Relaxed structures from a DFT study of a regular Si-N bond near the interface of Si3N4 on Si(001)

They can include metastable forms and reference structures, such as a clean host or a free molecule. Learned potentials proposed many of the starting structures, and made any amorphous part.

A reaction's end (H20N72OSi163), relaxed in r2SCAN:
256
Lattice="11.5491 0 0 0 11.5491 0 0.5542 0.4135 28.1478" pbc="T T T"
N 6.864 3.528 0.03
Si 6.574 8.947 0.047
N 11.405 5.028 0.087
N 6.573 10.635 0.134
H 0.107 5.993 0.267
N 4.042 3.942 0.47
N 4.166 0.216 0.58
Si 9.727 0.458 0.802
Si 9.929 4.553 0.978
Si 9.729 8.468 0.968
Si 2.483 3.464 1.147
Si 5.645 3.798 1.217
Si 2.554 11.518 1.24
Si 2.817 7.725 1.323
Si 5.654 11.41 1.42
Si 5.213 7.831 1.543
Si 9.972 2.368 2.221
Si 2.125 5.665 2.342
Si 9.772 6.388 2.372
Si 5.887 5.807 2.509
Si 9.635 10.203 2.482
Si 5.994 1.916 2.58
Si 2.163 9.635 2.574
Si 2.268 1.806 2.703
Si 5.717 9.671 2.933
Si 8.037 2.16 3.725
Si 0.184 6.054 3.7
Si 0.202 2.146 3.791
Si 7.875 6.049 3.769
Si 0.1 9.881 3.767
Si 3.965 5.77 3.886
Si 7.827 9.845 3.951
Si 4.144 1.927 4.055
Si 3.838 9.731 4.219
Si 0.179 4.107 5.111
Si 7.926 4.077 5.115
Si 0.163 7.923 5.142
Si 0.162 0.221 5.194
Si 7.89 0.267 5.224
Si 7.85 7.883 5.24
Si 4.04 3.924 5.298
Si 3.943 7.697 5.318
Si 3.999 0.119 5.492
Si 9.822 4.057 6.516
Si 9.804 0.176 6.599
Si 2.057 4.029 6.563
Si 6.013 4.026 6.554
Si 2.015 7.843 6.614
Si 5.925 7.835 6.596
Si 9.805 7.856 6.553
Si 2.007 0.199 6.689
Si 6.007 0.181 6.681
Si 9.803 2.148 7.914
Si 9.802 5.946 7.936
Si 9.798 9.765 7.949
Si 5.968 2.143 7.975
Si 2.03 2.15 7.985
Si 2.044 5.929 7.96
Si 5.955 5.925 7.951
Si 2.059 9.764 7.975
Si 5.964 9.752 7.971
Si 7.898 2.145 9.311
Si 11.676 2.148 9.347
Si 3.999 2.15 9.291
Si 7.87 5.94 9.304
Si 11.7 5.929 9.338
Si 4 5.951 9.283
Si 7.876 9.734 9.335
Si 4.011 9.771 9.303
Si 11.706 9.742 9.351
Si 4.007 0.181 10.592
Si 7.88 0.179 10.597
Si 11.703 0.173 10.624
Si 3.987 4.064 10.677
Si 7.865 4.06 10.708
Si 11.701 4.057 10.741
Si 4.004 7.842 10.694
Si 7.85 7.81 10.727
Si 11.71 7.815 10.745
Si 5.94 0.221 11.919
Si 2.092 0.2 11.952
Si 5.902 4.079 12.04
Si 9.784 11.668 11.963
Si 2.099 4.073 12.092
Si 9.778 4.065 12.085
Si 2.107 7.825 12.114
Si 5.903 7.832 12.099
Si 9.768 7.763 12.093
Si 2.134 2.096 13.348
Si 5.872 2.12 13.313
Si 9.791 2.057 13.266
Si 9.752 9.738 13.327
Si 2.058 9.849 13.322
Si 5.949 9.875 13.283
Si 5.874 5.912 13.549
Si 2.13 5.926 13.592
Si 9.79 5.906 13.592
Si 7.841 2.023 14.535
Si 11.715 2.018 14.587
Si 4.019 10.039 14.586
Si 11.665 9.722 14.663
Si 7.837 9.751 14.681
Si 4.015 2.192 14.787
Si 7.797 5.847 14.919
Si 11.755 5.883 14.981
Si 4.022 5.923 15.096
Si 7.808 11.732 15.943
Si 11.542 11.666 15.933
Si 4.114 8.218 15.961
Si 7.877 3.747 16.083
Si 11.765 3.761 16.121
Si 7.755 7.874 16.142
Si 3.942 0.3 16.154
Si 11.825 7.941 16.223
Si 3.99 3.816 16.551
H 9.62 9.773 17.137
Si 9.66 0.678 17.289
Si 9.82 3.155 17.266
Si 9.735 8.281 17.297
Si 1.83 11.719 17.33
Si 2.341 8.645 17.374
Si 5.979 11.729 17.407
Si 5.895 8.553 17.46
Si 6.179 3.25 17.651
Si 1.853 3.23 17.802
N 2.054 10.208 18.222
N 6.042 10.154 18.189
N 1.287 1.513 18.385
N 6.265 1.574 18.491
N 2.782 7.421 18.542
H 6.397 6.699 18.788
N 5.672 7.41 18.751
N 9.849 4.015 18.851
H 11.595 7.155 18.896
H 6.788 10.111 18.896
N 6.717 4.365 18.953
N 1.371 4.505 18.953
O 3.311 2.497 19.286
H 2.995 1.592 19.384
Si 4.199 6.857 19.414
Si 9.879 11.136 19.418
N 4.099 5.123 19.465
Si 1.368 7.306 19.533
N 11.105 9.889 19.456
Si 9.81 8.692 19.603
Si 8.296 4.073 19.662
Si 11.366 4.242 19.75
Si 1.227 10.132 19.774
H 4.115 2.587 19.922
Si 0.64 1.312 20.042
N 8.702 10.034 20.094
Si 6.497 1.701 20.236
Si 5.496 4.409 20.227
Si 2.53 4.873 20.25
N 10.564 0.794 20.365
N 1.624 8.719 20.538
H 9.947 1.57 20.588
N 7.91 2.614 20.602
N 0.464 2.881 20.634
N 5.257 2.797 20.799
N 1.786 6.314 20.809
N 1.597 11.543 20.775
H 4.02 10.22 20.866
N 9.309 7.749 20.991
H 6.13 8.683 21.032
N 8.439 5.042 21.085
N 4.17 7.21 21.189
N 10.991 5.061 21.269
N 6.023 0.58 21.513
Si 2.58 7.726 21.521
Si 8.351 9.2 21.598
N 5.846 5.209 21.709
H 6.541 5.943 21.677
Si 9.635 6.146 21.688
N 6.624 9.214 21.749
N 3.143 4.384 21.818
N 4.007 10.413 21.869
Si 11.277 3.479 22.036
Si 8.348 3.593 21.996
Si 4.954 1.812 22.209
Si 4.304 5.744 22.222
Si 2.669 11.489 22.205
N 3.23 1.589 22.333
Si 5.716 10.577 22.295
N 9.817 2.779 22.404
H 11.6 8.756 22.473
Si 2.547 3.115 22.831
H 11.03 11.568 22.795
N 11.319 7.965 23.042
N 2.419 8.091 23.106
N 0.86 3.034 23.202
N 8.976 9.535 23.227
N 9.308 6.41 23.422
N 8.009 3.804 23.705
Si 9.831 8.081 23.829
N 2.116 10.857 23.789
N 10.907 11.518 23.807
N 8.241 0.943 23.864
N 5.477 2.041 23.853
Si 9.125 2.413 23.915
N 4.23 5.962 23.928
Si 1.119 7.436 23.929
N 6.066 10.829 24.006
N 1.377 5.793 24.085
H 4.442 7.925 24.244
Si 9.246 11.076 24.179
Si 2.682 9.262 24.302
N 3.108 3.531 24.378
Si 6.616 0.877 24.467
H 0.611 5.279 24.512
Si 8.405 5.321 24.481
Si 2.84 5.208 24.749
N 4.313 8.832 24.682
Si 12.011 2.748 24.829
Si 0.816 11.546 24.767
N 7.059 6.299 24.891
Si 5.508 5.648 25.026
N 10.305 2.506 25.075
Si 4.486 2.804 25.092
N 1.42 8.445 25.318
Si 5.571 9.769 25.288
N 1.317 1.49 25.527
N 10.113 8.398 25.551
N 5.254 4.149 25.805
N 11.967 4.091 25.889
N 8.826 10.835 25.857
N 9.126 4.872 26.014
N 11.906 10.72 26.142
N 6.595 1.003 26.205
N 3.943 1.733 26.326
Si 10.331 3.721 26.251
N 6.997 8.84 26.281
Si 11.679 9.043 26.258
Si 6.786 7.077 26.449
Si 8.834 9.222 26.354
N 2.825 5.345 26.489
N 4.762 10.577 26.524
N 5.206 6.53 26.575
Si 2.319 1.718 26.941
Si 5.05 0.63 27.01
H 4.046 10.037 26.991
Si 8.021 11.933 27.043
Si 4.452 5.076 27.08
Si 1.427 4.579 27.157
H 10.303 3.256 27.635
Si 8.592 5.075 27.682
N 7.808 6.58 27.69
Si 12.011 11.079 27.823
N 9.052 1.332 27.901
N 2.065 3.184 27.934
H 2.99 8.323 28.04
N 11.615 9.251 28.024
N 2.05 11.884 27.992
H 7.757 2.974 28.124
H 8.402 7.306 28.08
N 8.855 8.998 28.063

A reaction's end (H20N72OSi163), relaxed in r2SCAN:
256
Lattice="11.5491 0 0 0 11.5491 0 0.5542 0.4135 28.1478" pbc="T T T"
N 6.858 3.53 0.026
Si 6.567 8.95 0.045
N 11.401 5.019 0.083
N 6.561 10.639 0.118
H 0.105 5.985 0.256
N 4.037 3.923 0.468
N 4.162 0.225 0.572
Si 9.714 0.453 0.799
Si 9.926 4.551 0.977
Si 9.715 8.462 0.983
Si 2.477 3.455 1.143
Si 5.641 3.796 1.215
Si 2.554 11.517 1.237
Si 2.816 7.726 1.32
Si 5.652 11.415 1.409
Si 5.211 7.834 1.541
Si 9.968 2.368 2.214
Si 2.125 5.665 2.337
Si 9.768 6.385 2.374
Si 5.885 5.809 2.504
Si 9.626 10.206 2.485
Si 5.995 1.918 2.575
Si 2.166 9.636 2.572
Si 2.267 1.804 2.702
Si 5.718 9.679 2.925
Si 8.038 2.167 3.719
Si 0.186 6.061 3.695
Si 0.202 2.154 3.781
Si 7.872 6.053 3.768
Si 0.1 9.889 3.761
Si 3.965 5.777 3.882
Si 4.146 1.935 4.048
Si 7.823 9.852 3.952
Si 3.841 9.738 4.215
Si 0.183 4.115 5.103
Si 7.928 4.083 5.11
Si 0.168 7.933 5.136
Si 0.169 0.232 5.181
Si 7.894 0.278 5.217
Si 7.853 7.891 5.236
Si 4.045 3.931 5.292
Si 3.951 7.706 5.314
Si 4.006 0.128 5.485
Si 6.018 4.035 6.549
Si 9.828 4.069 6.508
Si 9.81 7.87 6.546
Si 9.815 0.195 6.582
Si 2.063 4.04 6.556
Si 5.933 7.847 6.595
Si 2.022 7.857 6.607
Si 2.013 0.214 6.677
Si 6.013 0.195 6.672
Si 9.814 2.16 7.904
Si 5.965 5.934 7.944
Si 9.81 5.959 7.927
Si 9.815 9.793 7.929
Si 2.039 2.162 7.977
Si 5.977 2.152 7.97
Si 2.054 5.942 7.951
Si 2.071 9.783 7.963
Si 5.979 9.771 7.964
Si 4.009 2.162 9.284
Si 7.912 2.156 9.301
Si 11.686 2.164 9.338
Si 11.709 5.946 9.326
Si 4.011 5.968 9.274
Si 7.88 5.953 9.296
Si 4.024 9.795 9.29
Si 7.902 9.774 9.317
Si 11.718 9.769 9.335
Si 4.021 0.199 10.592
Si 7.895 0.206 10.61
Si 11.716 0.194 10.62
Si 4.005 4.078 10.665
Si 7.884 4.065 10.697
Si 11.715 4.074 10.729
Si 7.885 7.849 10.685
Si 11.725 7.842 10.721
Si 4.022 7.867 10.673
Si 5.947 0.255 11.931
Si 2.105 0.222 11.951
Si 5.922 4.092 12.025
Si 5.949 7.906 12.041
Si 9.807 11.687 11.974
Si 2.116 4.094 12.074
Si 9.796 4.067 12.078
Si 9.787 7.778 12.068
Si 2.119 7.862 12.085
Si 2.158 2.125 13.345
Si 5.872 2.15 13.339
Si 9.827 2.074 13.289
Si 9.75 9.739 13.315
Si 2.061 9.87 13.32
Si 5.944 9.913 13.298
Si 5.975 5.99 13.438
Si 2.16 5.964 13.547
Si 9.825 5.917 13.565
Si 7.861 2.028 14.534
Si 11.764 2.007 14.62
Si 11.66 9.701 14.649
Si 4.002 10.121 14.605
Si 7.843 9.767 14.684
Si 4.002 2.262 14.828
Si 7.839 5.878 14.893
Si 4.141 6.097 14.912
Si 11.789 5.869 14.951
Si 11.507 11.632 15.93
Si 4.122 8.279 15.952
Si 7.807 11.742 15.953
Si 7.958 3.769 16.053
Si 7.76 7.889 16.146
Si 3.859 0.354 16.212
Si 11.852 3.764 16.154
Si 11.827 7.903 16.201
Si 4.192 4.157 16.335
H 9.662 9.756 17.141
Si 9.659 0.67 17.327
Si 9.868 3.14 17.281
Si 9.75 8.262 17.296
Si 2.329 8.531 17.385
Si 1.729 11.539 17.393
Si 5.943 11.744 17.373
Si 5.888 8.565 17.465
Si 6.236 3.309 17.599
Si 2.205 3.907 17.627
N 2.034 10.05 18.239
N 6.033 10.173 18.176
O 3.001 2.588 18.343
N 6.252 1.612 18.42
N 1.027 1.034 18.615
N 2.745 7.338 18.574
H 1.817 1.709 18.715
N 5.634 7.4 18.736
H 6.392 6.73 18.835
N 9.811 3.993 18.86
H 6.788 10.141 18.876
N 6.676 4.372 18.956
N 1.348 4.633 19.002
H 11.576 7.188 18.98
H 3.66 2.681 19.054
Si 4.183 6.831 19.428
N 4.024 5.1 19.484
N 11.085 9.883 19.504
Si 9.83 11.107 19.489
Si 1.353 7.296 19.615
Si 9.811 8.66 19.604
Si 8.248 4.068 19.677
Si 11.345 4.192 19.73
Si 1.217 10.112 19.816
N 8.652 9.962 20.064
Si 0.481 1.141 20.25
Si 6.401 1.693 20.187
Si 5.4 4.31 20.199
Si 2.473 4.933 20.348
N 10.407 0.678 20.603
N 7.798 2.628 20.622
N 0.423 2.809 20.604
N 1.659 8.715 20.577
N 5.068 2.7 20.663
H 9.805 1.451 20.873
N 1.756 6.348 20.933
H 3.98 10.252 20.893
N 9.313 7.718 20.994
H 6.108 8.658 21.043
N 1.496 11.434 20.969
N 8.414 5.038 21.098
N 10.981 5.022 21.248
N 4.181 7.164 21.209
N 5.974 0.551 21.471
H 6.545 5.765 21.642
Si 2.613 7.749 21.58
Si 8.332 9.16 21.595
N 5.803 5.077 21.692
Si 9.634 6.119 21.689
N 3.106 4.345 21.845
N 6.606 9.185 21.76
N 3.984 10.375 21.908
Si 11.245 3.453 22.018
Si 8.282 3.588 22.008
Si 4.873 1.775 22.142
Si 4.306 5.691 22.234
Si 5.7 10.558 22.292
Si 2.638 11.428 22.298
N 3.168 1.543 22.368
N 9.77 2.784 22.393
H 11.612 8.76 22.497
Si 2.507 3.072 22.85
H 11.038 11.495 22.81
N 11.329 7.969 23.064
N 0.817 3.006 23.195
N 2.438 8.086 23.165
N 8.968 9.514 23.22
N 9.32 6.39 23.425
N 7.98 3.797 23.723
N 8.226 0.929 23.847
N 5.442 2.023 23.799
Si 9.833 8.069 23.833
N 10.903 11.488 23.822
Si 9.098 2.405 23.912
N 4.23 5.927 23.931
N 2.13 10.822 23.891
Si 1.121 7.423 23.953
N 6.055 10.814 24
N 1.37 5.777 24.088
Si 9.233 11.06 24.169
H 4.458 7.911 24.263
Si 6.591 0.873 24.436
N 3.074 3.506 24.388
Si 2.687 9.23 24.388
H 0.601 5.261 24.506
Si 8.403 5.314 24.486
Si 2.83 5.185 24.75
N 4.324 8.798 24.737
Si 11.983 2.727 24.83
Si 0.798 11.518 24.803
N 7.054 6.292 24.888
Si 5.51 5.62 25.029
N 10.277 2.497 25.073
Si 4.469 2.778 25.066
Si 5.579 9.761 25.296
N 1.412 8.405 25.369
N 1.285 1.474 25.541
N 10.101 8.384 25.561
N 5.244 4.117 25.793
N 8.807 10.826 25.847
N 11.953 4.073 25.888
N 9.121 4.871 26.018
N 6.582 1.007 26.18
N 11.878 10.697 26.173
N 3.926 1.714 26.309
Si 10.315 3.71 26.252
N 6.992 8.831 26.285
Si 11.664 9.018 26.288
Si 6.778 7.066 26.449
Si 8.825 9.217 26.356
N 2.82 5.326 26.488
N 4.767 10.573 26.529
N 5.208 6.496 26.578
Si 2.307 1.706 26.939
Si 5.045 0.629 27
H 4.071 10.023 27.015
Si 8.009 11.933 27.023
Si 4.446 5.045 27.073
Si 1.418 4.563 27.152
H 10.285 3.25 27.637
Si 8.589 5.076 27.684
N 7.805 6.58 27.692
Si 12.002 11.063 27.846
N 9.046 1.323 27.888
N 2.058 3.172 27.935
H 2.992 8.327 28.036
N 2.042 11.874 27.997
H 7.746 2.974 28.113
H 8.398 7.309 28.075
N 8.848 9.001 28.068
N 11.611 9.23 28.054

A reaction's end (H20N72OSi163), relaxed in HSE06:
256
Lattice="11.5491 0 0 0 11.5491 0 0.5542 0.4135 28.1478" pbc="T T T"
N 6.87 3.529 0.038
Si 6.566 8.94 0.035
N 11.413 5.007 0.105
N 6.56 10.627 0.13
H 0.09 5.981 0.256
N 4.047 3.948 0.473
N 4.16 0.214 0.58
Si 9.718 0.451 0.805
Si 9.929 4.543 0.981
Si 9.724 8.47 0.959
Si 2.491 3.465 1.147
Si 5.648 3.799 1.218
Si 2.551 11.518 1.238
Si 2.822 7.722 1.345
Si 5.647 11.403 1.418
Si 5.216 7.828 1.554
Si 9.967 2.361 2.222
Si 2.129 5.659 2.347
Si 9.776 6.385 2.368
Si 5.89 5.804 2.514
Si 9.636 10.199 2.482
Si 5.991 1.911 2.578
Si 2.169 9.638 2.582
Si 2.269 1.805 2.703
Si 5.718 9.67 2.936
Si 8.035 2.155 3.726
Si 0.186 6.05 3.701
Si 0.202 2.144 3.79
Si 7.88 6.047 3.771
Si 0.102 9.878 3.769
Si 3.967 5.768 3.888
Si 7.829 9.843 3.953
Si 4.145 1.925 4.057
Si 3.841 9.733 4.225
Si 0.178 4.104 5.111
Si 7.927 4.074 5.115
Si 0.166 7.92 5.141
Si 0.162 0.219 5.194
Si 7.892 0.265 5.225
Si 7.853 7.881 5.241
Si 4.042 3.922 5.301
Si 3.946 7.695 5.317
Si 4.001 0.12 5.497
Si 9.823 4.053 6.517
Si 9.806 0.174 6.601
Si 2.057 4.027 6.563
Si 6.015 4.024 6.555
Si 2.018 7.841 6.614
Si 5.927 7.833 6.595
Si 9.807 7.853 6.553
Si 2.007 0.198 6.69
Si 6.01 0.18 6.684
Si 9.805 2.145 7.915
Si 9.803 5.943 7.936
Si 9.8 9.762 7.949
Si 2.03 2.149 7.986
Si 5.97 2.142 7.976
Si 2.045 5.927 7.96
Si 5.957 5.923 7.951
Si 5.966 9.749 7.971
Si 2.06 9.762 7.975
Si 4.001 2.148 9.291
Si 7.9 2.143 9.313
Si 11.676 2.147 9.349
Si 4.001 5.95 9.283
Si 7.871 5.938 9.305
Si 11.701 5.928 9.338
Si 7.878 9.732 9.336
Si 4.013 9.768 9.303
Si 11.707 9.74 9.351
Si 4.009 0.179 10.591
Si 7.881 0.177 10.598
Si 11.704 0.171 10.624
Si 3.99 4.063 10.678
Si 7.867 4.059 10.709
Si 11.703 4.056 10.742
Si 4.005 7.839 10.695
Si 7.851 7.807 10.729
Si 11.712 7.813 10.746
Si 5.941 0.218 11.919
Si 2.093 0.198 11.951
Si 5.904 4.077 12.041
Si 9.785 11.668 11.964
Si 2.101 4.072 12.091
Si 9.78 4.066 12.086
Si 2.109 7.822 12.114
Si 5.904 7.829 12.101
Si 9.769 7.762 12.095
Si 2.135 2.094 13.347
Si 5.874 2.117 13.313
Si 9.793 2.057 13.266
Si 9.752 9.738 13.328
Si 2.059 9.847 13.321
Si 5.952 9.874 13.284
Si 2.131 5.924 13.592
Si 5.876 5.909 13.552
Si 9.791 5.905 13.594
Si 7.844 2.025 14.534
Si 11.717 2.02 14.587
Si 4.021 10.035 14.583
Si 11.666 9.722 14.662
Si 7.839 9.752 14.685
Si 4.016 2.188 14.785
Si 7.8 5.846 14.922
Si 11.756 5.883 14.982
Si 4.022 5.916 15.096
Si 7.814 11.735 15.943
Si 11.548 11.668 15.93
Si 4.112 8.213 15.958
Si 7.876 3.743 16.086
Si 11.767 3.76 16.124
Si 7.759 7.876 16.144
Si 3.947 0.296 16.152
Si 11.826 7.943 16.222
Si 3.99 3.809 16.55
H 9.628 9.793 17.13
Si 9.669 0.679 17.284
Si 9.821 3.152 17.268
Si 9.74 8.299 17.295
Si 1.837 11.719 17.327
Si 2.34 8.648 17.371
Si 5.984 11.73 17.406
Si 5.892 8.553 17.456
Si 6.177 3.242 17.657
Si 1.853 3.23 17.806
N 2.056 10.209 18.217
N 6.052 10.154 18.177
N 1.297 1.514 18.382
N 6.262 1.575 18.494
N 2.779 7.421 18.536
N 5.66 7.412 18.744
H 6.387 6.706 18.79
N 9.844 4.009 18.851
H 11.597 7.17 18.877
H 6.798 10.109 18.88
N 6.712 4.36 18.954
N 1.365 4.505 18.953
O 3.298 2.515 19.29
H 2.974 1.616 19.376
Si 4.191 6.857 19.414
N 11.115 9.886 19.449
Si 9.893 11.133 19.409
N 4.095 5.123 19.462
Si 1.369 7.309 19.524
Si 9.82 8.695 19.604
Si 8.291 4.072 19.663
Si 11.361 4.238 19.75
Si 1.235 10.134 19.768
H 4.098 2.597 19.916
Si 0.647 1.311 20.037
N 8.72 10.034 20.091
Si 6.491 1.712 20.239
Si 5.49 4.407 20.227
Si 2.527 4.874 20.246
N 10.575 0.793 20.353
N 1.628 8.718 20.53
H 9.96 1.564 20.592
N 7.903 2.622 20.606
N 0.464 2.88 20.632
N 5.249 2.799 20.802
N 1.78 6.315 20.802
N 1.606 11.544 20.768
H 4.018 10.215 20.882
N 9.315 7.755 20.992
H 6.139 8.697 21.034
N 8.438 5.046 21.083
N 4.163 7.206 21.186
N 10.985 5.057 21.267
N 6.023 0.591 21.518
Si 2.575 7.722 21.517
Si 8.361 9.207 21.595
N 5.841 5.209 21.703
H 6.54 5.936 21.672
Si 9.634 6.149 21.69
N 6.634 9.234 21.743
N 3.139 4.387 21.814
N 4.013 10.425 21.878
Si 11.275 3.478 22.033
Si 8.352 3.598 21.995
Si 4.951 1.815 22.213
Si 4.298 5.741 22.216
Si 2.67 11.496 22.204
N 3.228 1.594 22.334
Si 5.721 10.589 22.298
N 9.816 2.774 22.398
H 11.601 8.729 22.46
Si 2.544 3.12 22.829
H 11.021 11.579 22.803
N 11.317 7.95 23.041
N 2.414 8.092 23.101
N 0.859 3.044 23.2
N 8.983 9.542 23.223
N 9.298 6.417 23.42
N 8.02 3.808 23.702
Si 9.829 8.085 23.822
N 2.106 10.865 23.781
N 10.9 11.53 23.813
N 8.242 0.948 23.876
N 5.473 2.039 23.857
Si 9.13 2.415 23.913
N 4.23 5.959 23.924
Si 1.12 7.435 23.932
N 6.072 10.829 24.008
N 1.383 5.796 24.102
Si 9.244 11.078 24.184
H 4.426 7.933 24.251
Si 2.672 9.272 24.292
N 3.105 3.527 24.378
Si 6.615 0.877 24.472
H 0.623 5.283 24.536
Si 8.407 5.323 24.481
N 4.302 8.845 24.679
Si 12.018 2.757 24.829
Si 2.846 5.204 24.753
Si 0.811 11.554 24.765
N 7.056 6.289 24.898
Si 5.503 5.646 25.026
N 10.312 2.523 25.068
Si 4.481 2.798 25.093
N 1.411 8.459 25.307
Si 5.568 9.771 25.288
N 1.317 1.494 25.528
N 10.109 8.407 25.543
N 5.243 4.149 25.802
N 11.972 4.094 25.895
N 8.815 10.833 25.858
N 9.13 4.879 26.014
N 11.903 10.73 26.14
N 6.59 1 26.208
Si 11.669 9.055 26.247
N 3.942 1.725 26.326
Si 10.334 3.728 26.251
N 6.993 8.835 26.282
Si 6.783 7.071 26.449
Si 8.828 9.222 26.352
N 2.826 5.341 26.494
N 4.766 10.572 26.529
N 5.203 6.525 26.57
Si 2.32 1.716 26.943
Si 5.05 0.623 27.012
H 4.041 10.035 26.982
Si 8.013 11.927 27.046
Si 4.451 5.071 27.08
Si 1.433 4.571 27.164
H 10.289 3.245 27.633
Si 8.592 5.076 27.681
N 7.802 6.578 27.695
Si 12.003 11.081 27.821
N 9.043 1.32 27.909
N 2.077 3.18 27.938
N 11.603 9.26 28.012
N 2.042 11.885 27.997
H 7.762 2.975 28.132
H 8.397 7.307 28.075
H 2.997 8.32 28.063
N 8.848 8.993 28.058
